Relaxed surfaces of ZnSnAs2 (P-4m2)

Miller indices refer to the conventional cell with roughly a = 4.1 Å, c = 5.9 Å. A slab's termination, or an adsorbate's site, needn't be the most stable one. Unless it was free, the lattice is the bulk crystal's, which may come from another functional.

A (001) slab (12 As, 6 Sn and 6 Zn atoms), relaxed in r2SCAN+rVV10:
24
Lattice="5.8606 0 0 0 5.8606 0 0 0 31.7055" pbc="T T F"
Zn 0 0 8.231
As 1.639 1.639 8.373
As 4.221 4.221 8.373
Sn 2.93 0 10.034
Sn 0 2.93 10.034
As 4.403 1.457 11.646
As 1.457 4.403 11.646
Zn 2.93 2.93 12.934
Zn 0 0 12.961
As 1.469 1.469 14.252
As 4.391 4.391 14.252
Sn 2.93 0 15.853
Sn 0 2.93 15.853
As 4.4 1.461 17.453
As 1.461 4.4 17.453
Zn 2.93 2.93 18.745
Zn 0 0 18.771
As 1.473 1.473 20.059
As 4.388 4.388 20.059
Sn 2.93 0 21.672
Sn 0 2.93 21.672
As 4.57 1.291 23.333
As 1.291 4.57 23.333
Zn 2.93 2.93 23.475

A (102) slab (28 As, 14 Sn and 14 Zn atoms), relaxed in r2SCAN+rVV10 with the first 24 atoms held:
56
Lattice="8.2881 0 0 0 10.1208 0 0 0 29.9842" pbc="T T F"
As 2.072 4.081 11.897
As 6.216 4.081 11.897
Sn 2.072 6.697 12.019
Sn 6.216 6.697 12.019
Zn 0 10.061 13.208
Zn 4.144 10.061 13.208
As 0 7.616 13.331
As 4.144 7.616 13.331
As 2.072 0.687 14.275
As 6.216 0.687 14.275
Sn 2.072 3.304 14.398
Sn 6.216 3.304 14.398
Zn 0 6.667 15.587
Zn 4.144 6.667 15.587
As 0 4.223 15.709
As 4.144 4.223 15.709
As 2.072 7.415 16.653
As 6.216 7.415 16.653
Sn 2.072 10.031 16.776
Sn 6.216 10.031 16.776
Zn 0 3.274 17.965
Zn 4.144 3.274 17.965
As 0 0.829 18.088
As 4.144 0.829 18.088
Sn 1.939 3.324 7.019
Sn 6.349 3.324 7.019
As 1.227 0.631 7.071
As 7.061 0.631 7.071
As 4.144 3.943 8.434
As 0 4.234 8.563
Zn 4.144 6.312 8.891
Zn 0 6.56 8.937
As 2.114 7.525 9.501
As 6.175 7.525 9.501
Sn 1.977 0.069 9.556
Sn 6.311 0.069 9.556
Zn 0 3.347 10.824
As 4.144 0.851 10.85
Zn 4.144 3.29 10.855
As 0 0.903 11.02
As 2.072 3.971 19.095
As 6.216 3.971 19.095
Sn 2.072 6.581 19.116
Sn 6.216 6.581 19.116
Zn 0 0.122 20.449
Zn 4.144 0.124 20.447
As 0 7.669 20.371
As 4.144 7.67 20.37
Sn 2.072 3.079 21.621
Sn 6.217 3.079 21.621
As 2.072 0.516 21.744
As 6.216 0.516 21.744
Zn 0 5.916 21.914
Zn 4.144 5.916 21.913
As 0 3.935 23.088
As 4.144 3.935 23.087

A (311) slab (16 As, 8 Sn and 8 Zn atoms), relaxed in r2SCAN+rVV10 with the first 12 atoms held:
32
Lattice="7.1353 0 0 0.0852 10.9361 0 0 0 24.22" pbc="T T F"
As 1.346 6.177 10.402
Sn 5.974 5.477 10.688
As 7.077 10.245 10.975
Zn 4.814 9.384 11.328
As 6.075 3.056 11.68
Sn 3.568 2.355 11.967
As 4.671 7.123 12.253
Zn 2.407 6.263 12.606
As 3.753 10.87 12.958
Sn 1.246 10.17 13.245
As 2.264 4.002 13.532
Zn 7.135 3.141 13.884
As 6.938 9.325 7.178
As 6.326 0.781 7.621
Zn 5.213 7.795 8.023
As 5.091 5.393 8.235
Sn 3.968 0.679 8.595
Zn 2.944 4.848 9.112
As 3.597 9.17 9.168
Sn 1.077 8.601 9.368
As 2.316 2.472 9.602
Zn 7.117 1.521 9.962
As 1.259 7.703 14.213
Sn 5.844 7.061 14.607
As 7.069 0.897 14.88
Zn 4.892 10.838 15.227
Sn 3.934 3.541 15.476
As 6.207 4.67 15.679
Zn 2.728 8.39 15.94
As 4.982 8.676 16.456
Sn 1.75 0.032 16.6
As 3.834 1.533 17.017

A (112) slab (14 As, 7 Sn and 7 Zn atoms), relaxed in r2SCAN+rVV10:
28
Lattice="5.8606 0 0 0 8.2514 0 0 0 26.8691" pbc="T T F"
As 1.355 4.2 6.99
As 1.377 8.209 7.011
Sn 2.611 2.135 7.716
Zn 2.558 6.178 7.693
Zn 0.173 4.101 9.165
As 4.468 6.016 9.171
Sn 0.052 8.194 9.284
As 4.519 2.161 9.463
As 1.519 3.984 11.246
Zn 2.982 2.026 11.4
Sn 3.028 6.122 11.373
As 1.544 0.035 11.457
As 4.481 1.88 13.325
Sn 0.08 4.052 13.435
Zn 0.103 8.178 13.435
As 4.481 6.224 13.544
As 1.544 8.069 15.412
Sn 3.028 1.982 15.496
Zn 2.982 6.078 15.469
As 1.519 4.12 15.623
As 4.519 5.943 17.406
Sn 0.052 8.162 17.585
As 4.468 2.088 17.698
Zn 0.173 4.003 17.704
Zn 2.558 1.926 19.176
Sn 2.611 5.969 19.153
As 1.355 3.904 19.879
As 1.377 8.146 19.858

A (211) slab (14 As, 7 Sn and 7 Zn atoms), relaxed in r2SCAN+rVV10 with the first 12 atoms held:
28
Lattice="7.1353 0 0 -2.3216 7.918 0 0 0 25.3604" pbc="T T F"
As 6.992 0.087 10.671
As -1.06 3.898 10.762
Sn 3.568 3.253 11.158
Zn 2.407 7.212 11.158
As 2.264 5.13 12.437
As 3.668 1.023 12.528
Sn 1.161 0.379 12.924
Zn 0 4.338 12.924
As -0.143 2.256 14.202
As -1.06 6.067 14.293
Zn 4.728 1.463 14.689
Sn 3.568 5.422 14.689
As 4.606 6.51 6.989
As 6.34 1.006 7.082
Sn 3.977 1.02 8.041
Zn 2.832 5.225 7.994
As 2.344 2.955 8.78
As 1.187 6.639 9.058
Zn -0.041 2.097 9.314
Sn -1.355 6.114 9.34
As 3.567 3.157 16.005
As 2.31 7.323 16.006
Sn 1.025 2.572 16.566
Zn 0.045 6.413 16.568
Zn 5.035 4.156 17.598
Sn 4.209 6.807 17.853
As 1.436 0.421 17.965
As 0.157 4.465 18.087

A (203) slab (32 As, 16 Sn and 16 Zn atoms), relaxed in r2SCAN+rVV10 with the first 24 atoms held:
64
Lattice="8.2881 0 0 0 17.0151 0 0 0 25.353" pbc="T T F"
Zn 0 0.938 10.677
Zn 4.144 0.938 10.677
As 0 15.55 11.14
As 4.144 15.55 11.14
Sn 2.072 4.435 11.384
Sn 6.216 4.435 11.384
As 2.072 1.827 11.628
As 6.216 1.827 11.628
Zn 0 7.931 12.091
Zn 4.144 7.931 12.091
As 0 5.528 12.554
As 4.144 5.528 12.554
Sn 2.072 11.428 12.799
Sn 6.216 11.428 12.799
As 2.072 8.821 13.043
As 6.216 8.821 13.043
Zn 0 14.925 13.506
Zn 4.144 14.925 13.506
As 0 12.522 13.969
As 4.144 12.522 13.969
Sn 2.072 1.407 14.213
Sn 6.216 1.407 14.213
As 2.072 15.814 14.458
As 6.216 15.814 14.458
Sn 6.344 0.348 6.602
As 7.107 14.792 7.331
As 1.276 14.865 7.383
Sn 1.911 0.353 7.825
As 4.265 1.312 8.205
Sn 2.083 7.634 8.161
Sn 6.186 7.608 8.173
As 8.059 1.623 8.254
Zn 4.119 3.727 8.353
Zn 0.007 3.999 8.393
As 2.121 4.994 8.796
As 6.151 4.974 8.786
As 8.279 8.347 9.657
As 4.134 8.396 9.672
Zn 8.254 10.727 9.728
Zn 4.164 10.768 9.747
Sn 6.283 14.545 9.865
Sn 2.022 14.464 9.972
As 2.058 11.858 10.155
As 6.218 11.925 10.172
Zn 4.233 5.157 15.004
Zn 8.195 5.154 15.007
As 4.145 2.584 15.375
As 8.286 2.583 15.373
Sn 6.216 8.347 15.68
Sn 2.07 8.404 15.681
As 2.07 5.824 15.764
As 6.214 5.803 16.144
Zn 4.145 11.68 16.29
Zn 8.285 11.682 16.29
Zn 4.151 0.904 17.023
Zn 8.281 0.904 17.019
As 4.15 9.345 16.981
As 8.279 9.347 16.982
Sn 2.081 15.059 17.002
Sn 6.21 15.055 17.002
As 2.072 12.498 17.323
As 6.214 12.495 17.332
As 0.001 16.05 18.374
As 4.146 16.056 18.389

A (210) slab (28 As, 14 Sn and 14 Zn atoms), relaxed in r2SCAN+rVV10:
56
Lattice="9.2664 0 0 0 11.617 0 0 0 27.253" pbc="T T F"
As 2.394 10.809 7.211
Sn 6.884 7.979 7.716
As 4.147 0.851 7.785
As 4.49 7.083 7.899
Zn 0.376 11.268 8.465
As 7.268 4.239 8.644
Zn 8.708 6.084 8.631
As 7.406 10.335 8.902
Sn 2.965 8.908 8.955
Sn 2.946 2.453 9.362
Zn 5.66 5.781 9.738
Zn 5.478 0.043 9.82
As 1.017 7.333 9.909
As 0.738 1.402 10.089
Sn 8.174 3.147 10.792
As 3.73 4.532 10.759
Sn 8.342 8.841 10.895
As 3.779 10.33 10.973
As 6.438 1.381 11.678
Zn 1.844 5.845 11.701
As 6.511 7.127 11.732
Zn 1.89 0.019 11.816
Sn 4.621 2.953 12.705
As 9.255 4.582 12.683
Sn 4.693 8.709 12.762
As 9.253 10.423 12.758
Zn 7.352 0.138 13.594
As 2.774 7.142 13.587
As 2.786 1.334 13.666
Zn 7.474 5.947 13.659
Sn 0.867 2.901 14.491
As 5.573 4.615 14.495
Sn 0.939 8.762 14.548
As 5.571 10.391 14.57
Zn 3.669 5.828 15.437
As 8.315 1.319 15.52
Zn 3.716 0.037 15.552
As 8.388 7.19 15.575
As 1.78 4.521 16.28
Sn 6.485 3.032 16.357
Sn 6.652 8.955 16.461
As 1.83 10.34 16.494
As 4.822 7.211 17.164
As 4.543 1.524 17.344
Zn 0.082 5.851 17.432
Zn 9.167 11.59 17.515
Sn 2.614 8.262 17.891
Sn 2.595 3.1 18.298
As 7.42 4.527 18.351
Zn 6.118 0.275 18.622
As 7.558 10.048 18.609
Zn 5.184 5.459 18.788
As 1.07 1.274 19.354
Sn 7.942 2.171 19.536
As 1.413 6.659 19.468
As 3.166 5.001 20.042

A (311) slab (16 As, 8 Sn and 8 Zn atoms), relaxed in r2SCAN+rVV10 with the first 12 atoms held:
32
Lattice="7.1353 0 0 0.0852 10.9361 0 0 0 24.1542" pbc="T T F"
As 4.671 7.123 10.27
Zn 2.407 6.263 10.622
As 3.753 10.87 10.975
Sn 1.246 10.17 11.262
As 2.264 4.002 11.548
Zn 7.135 3.141 11.901
As 1.346 7.748 12.253
Sn 5.974 7.048 12.54
As 6.992 0.88 12.827
Zn 4.728 0.019 13.179
As 6.075 4.626 13.532
Sn 3.568 3.926 13.818
As 3.49 10.219 7.126
As 2.642 1.62 7.431
Sn 1.553 8.76 7.957
As 1.557 6.164 8.168
Zn 0.463 1.504 8.437
As 6.891 10.238 9.032
Sn 6.344 5.56 9.059
Zn 4.583 9.394 9.266
As 6.093 3.047 9.596
Sn 3.484 2.302 9.88
As 4.772 8.681 14.184
Zn 2.482 7.73 14.54
As 3.497 1.46 14.692
Sn 1.002 0.704 15.232
Zn 0.397 4.39 15.53
As 2.517 5.51 15.559
Sn 6.611 7.66 15.991
Zn 5.163 1.961 16.236
As 1.482 9.293 16.262
As 0.139 2.448 16.994

A (203) slab (32 As, 16 Sn and 16 Zn atoms), relaxed in r2SCAN+rVV10 with the first 22 atoms held:
64
Lattice="8.2881 0 0 0 17.0151 0 0 0 25.5974" pbc="T T F"
As 0 15.55 11.14
As 4.144 15.55 11.14
Sn 2.072 4.435 11.384
Sn 6.216 4.435 11.384
As 2.072 1.827 11.628
As 6.216 1.827 11.628
Zn 0 7.931 12.091
Zn 4.144 7.931 12.091
As 0 5.528 12.554
As 4.144 5.528 12.554
Sn 2.072 11.428 12.799
Sn 6.216 11.428 12.799
As 2.072 8.821 13.043
As 6.216 8.821 13.043
Zn 0 14.925 13.506
Zn 4.144 14.925 13.506
As 0 12.522 13.969
As 4.144 12.522 13.969
Sn 2.072 1.407 14.213
Sn 6.216 1.407 14.213
As 2.072 15.814 14.458
As 6.216 15.814 14.458
As 2.072 14.522 7.319
As 6.216 16.725 7.584
Sn 2.072 16.989 7.672
Sn 2.072 7.533 8.168
Sn 6.216 7.591 8.163
As 4.334 1.227 8.265
As 8.098 1.227 8.265
Zn 4.199 3.674 8.414
Zn 8.233 3.674 8.414
As 2.072 4.753 8.762
As 6.216 4.898 8.788
As 4.146 8.391 9.664
As 8.286 8.391 9.664
Zn 4.19 10.783 9.705
Zn 8.242 10.783 9.705
Sn 6.216 14.777 9.747
Sn 2.072 14.472 9.919
As 6.216 12.043 10.088
As 2.072 11.855 10.183
Zn 0.016 0.912 10.736
Zn 4.128 0.912 10.736
Zn 0.083 5.23 15.047
Zn 4.061 5.23 15.047
As 4.149 2.627 15.343
As 8.283 2.627 15.343
Sn 6.216 8.522 15.507
Sn 2.072 8.266 15.725
As 6.216 5.962 16.054
As 2.072 5.77 16.29
Zn 4.232 11.854 16.383
Zn 8.2 11.854 16.383
Zn 0.014 0.994 17.025
Zn 4.13 0.994 17.025
As 4.221 9.391 16.962
As 8.211 9.391 16.962
Sn 2.072 15.149 17.034
Sn 6.216 15.166 17.039
As 2.072 12.587 17.305
As 6.216 12.648 17.545
Sn 6.216 7.614 18.347
As 0.011 16.163 18.408
As 4.133 16.163 18.408

A (203) slab (32 As, 16 Sn and 16 Zn atoms), relaxed in r2SCAN+rVV10 with the first 22 atoms held:
64
Lattice="8.2881 0 0 0 17.0151 0 0 0 25.5974" pbc="T T F"
As 0 15.55 11.14
As 4.144 15.55 11.14
Sn 2.072 4.435 11.384
Sn 6.216 4.435 11.384
As 2.072 1.827 11.628
As 6.216 1.827 11.628
Zn 0 7.931 12.091
Zn 4.144 7.931 12.091
As 0 5.528 12.554
As 4.144 5.528 12.554
Sn 2.072 11.428 12.799
Sn 6.216 11.428 12.799
As 2.072 8.821 13.043
As 6.216 8.821 13.043
Zn 0 14.925 13.506
Zn 4.144 14.925 13.506
As 0 12.522 13.969
As 4.144 12.522 13.969
Sn 2.072 1.407 14.213
Sn 6.216 1.407 14.213
As 2.072 15.814 14.458
As 6.216 15.814 14.458
As 2.072 14.524 7.32
As 6.216 16.726 7.579
Sn 2.072 16.988 7.678
Sn 2.072 7.535 8.164
Sn 6.216 7.594 8.158
As 4.335 1.23 8.266
As 8.097 1.23 8.266
Zn 4.199 3.679 8.41
Zn 8.233 3.679 8.41
As 2.072 4.756 8.762
As 6.216 4.903 8.789
As -0.001 8.384 9.664
As 4.145 8.384 9.664
Zn 4.191 10.779 9.704
Zn 8.241 10.779 9.704
Sn 6.216 14.773 9.747
Sn 2.072 14.47 9.921
As 6.216 12.041 10.083
As 2.072 11.853 10.182
Zn 0.016 0.913 10.736
Zn 4.128 0.913 10.736
Zn 0.067 5.233 15.049
Zn 4.077 5.233 15.049
As 4.15 2.628 15.341
As 8.283 2.628 15.341
Sn 6.216 8.521 15.508
Sn 2.072 8.259 15.73
As 6.216 5.961 16.054
As 2.072 5.756 16.262
Zn 4.263 11.859 16.399
Zn 8.169 11.859 16.399
Zn 0.012 0.993 17.023
Zn 4.132 0.993 17.023
As 4.219 9.382 16.958
As 8.213 9.382 16.958
Sn 2.072 15.163 17.034
Sn 6.216 15.159 17.042
As 2.072 12.589 17.179
As 6.216 12.648 17.566
Sn 6.216 7.62 18.345
As 0.009 16.164 18.409
As 4.135 16.164 18.409

A (101) slab (10 As, 5 Sn and 5 Zn atoms), relaxed in r2SCAN+rVV10 with the first 7 atoms held:
20
Lattice="4.1441 0 0 0 7.1353 0 0 0 28.7043" pbc="T T F"
As 0 2.465 11.444
Zn 0 2.322 13.887
Sn 2.072 5.889 13.887
As 2.072 3.382 14.643
As 0 0.058 14.817
Sn 2.072 3.482 17.26
Zn 0 7.05 17.26
Sn 2.072 3.645 6.788
Zn 0 7.058 7.719
As 2.072 1.154 7.854
As 0 4.701 8.076
Sn 2.072 1.18 10.482
Zn 0 4.734 10.529
As 2.072 5.805 11.264
As 2.072 0.983 17.958
As 0 4.802 18.26
Sn 2.072 0.947 20.591
Zn 0 4.233 20.755
As 2.072 5.477 20.934
As 0 2.032 21.783

A (312) slab (18 As, 9 Sn and 9 Zn atoms), relaxed in r2SCAN+rVV10 with the first 12 atoms held:
36
Lattice="8.2514 0 0 -0.0737 10.1206 0 0 0 23.959" pbc="T T F"
As 0.124 0.95 10.723
As 4.039 0.777 10.847
Zn 0 3.394 10.785
Sn 4.126 3.394 10.785
As 6.294 4.329 11.918
As 1.958 4.156 12.041
Sn 2.044 6.772 11.98
Zn 6.17 6.772 11.98
As 4.213 7.707 13.112
Sn 0.037 0.03 13.174
Zn 4.163 0.03 13.174
As 8.128 7.534 13.236
As 6.953 0.765 7.083
As 1.18 0.662 7.175
Zn 6.335 2.992 7.76
Sn 1.812 3.07 7.755
Sn 0.007 7.08 7.894
As 4.191 4.164 8.219
As 8.07 4.472 8.54
Zn 4.125 6.577 8.884
Zn 2.049 0.025 9.549
As 2.083 7.678 9.495
Sn 6.242 0.023 9.551
As 6.223 7.509 9.612
As 2.211 0.884 14.388
As 6.116 0.878 14.392
Zn 2.235 3.37 14.421
Sn 6.207 3.532 14.444
As 0.224 4.427 15.32
Sn 4.189 6.744 15.581
Zn -0.021 6.804 15.652
As 4.099 4.115 15.832
Zn 6.593 9.583 16.221
Sn 1.145 9.66 16.474
As 2.064 7.343 17.017
As 6.261 7.425 17.035

A (110) slab (20 As, 10 Sn and 10 Zn atoms), relaxed in r2SCAN+rVV10:
40
Lattice="5.8606 0 0 0 11.617 0 0 0 28.9315" pbc="T T F"
As 4.994 7.82 7.077
As 0.866 9.605 7.077
Sn 2.93 2.904 8.335
Sn 2.93 8.713 8.548
Zn 5.561 6.308 8.859
Zn 0.3 11.118 8.859
As 1.48 1.356 9.944
As 4.381 4.452 9.944
As 1.593 7.073 10.149
As 4.267 10.352 10.149
Sn 0 2.904 11.504
Sn 0 8.713 11.502
Zn 2.837 0.088 11.575
Zn 3.023 5.721 11.575
As 4.367 1.337 12.993
As 1.494 4.472 12.993
As 4.442 7.099 13.008
As 1.419 10.327 13.008
Sn 2.93 8.713 14.416
Zn 5.808 0 14.466
Sn 2.93 2.904 14.515
Zn 0.052 5.809 14.466
As 1.419 1.29 15.924
As 4.442 4.518 15.924
As 1.494 7.145 15.938
As 4.367 10.28 15.938
Sn 0 2.904 17.43
Zn 3.023 5.896 17.356
Sn 0 8.713 17.428
Zn 2.837 11.529 17.356
As 4.267 1.265 18.782
As 1.593 4.544 18.782
As 4.381 7.165 18.988
As 1.48 10.261 18.988
Zn 0.3 0.499 20.072
Zn 5.561 5.309 20.072
Sn 2.93 2.904 20.383
Sn 2.93 8.713 20.597
As 0.866 2.012 21.855
As 4.994 3.797 21.855
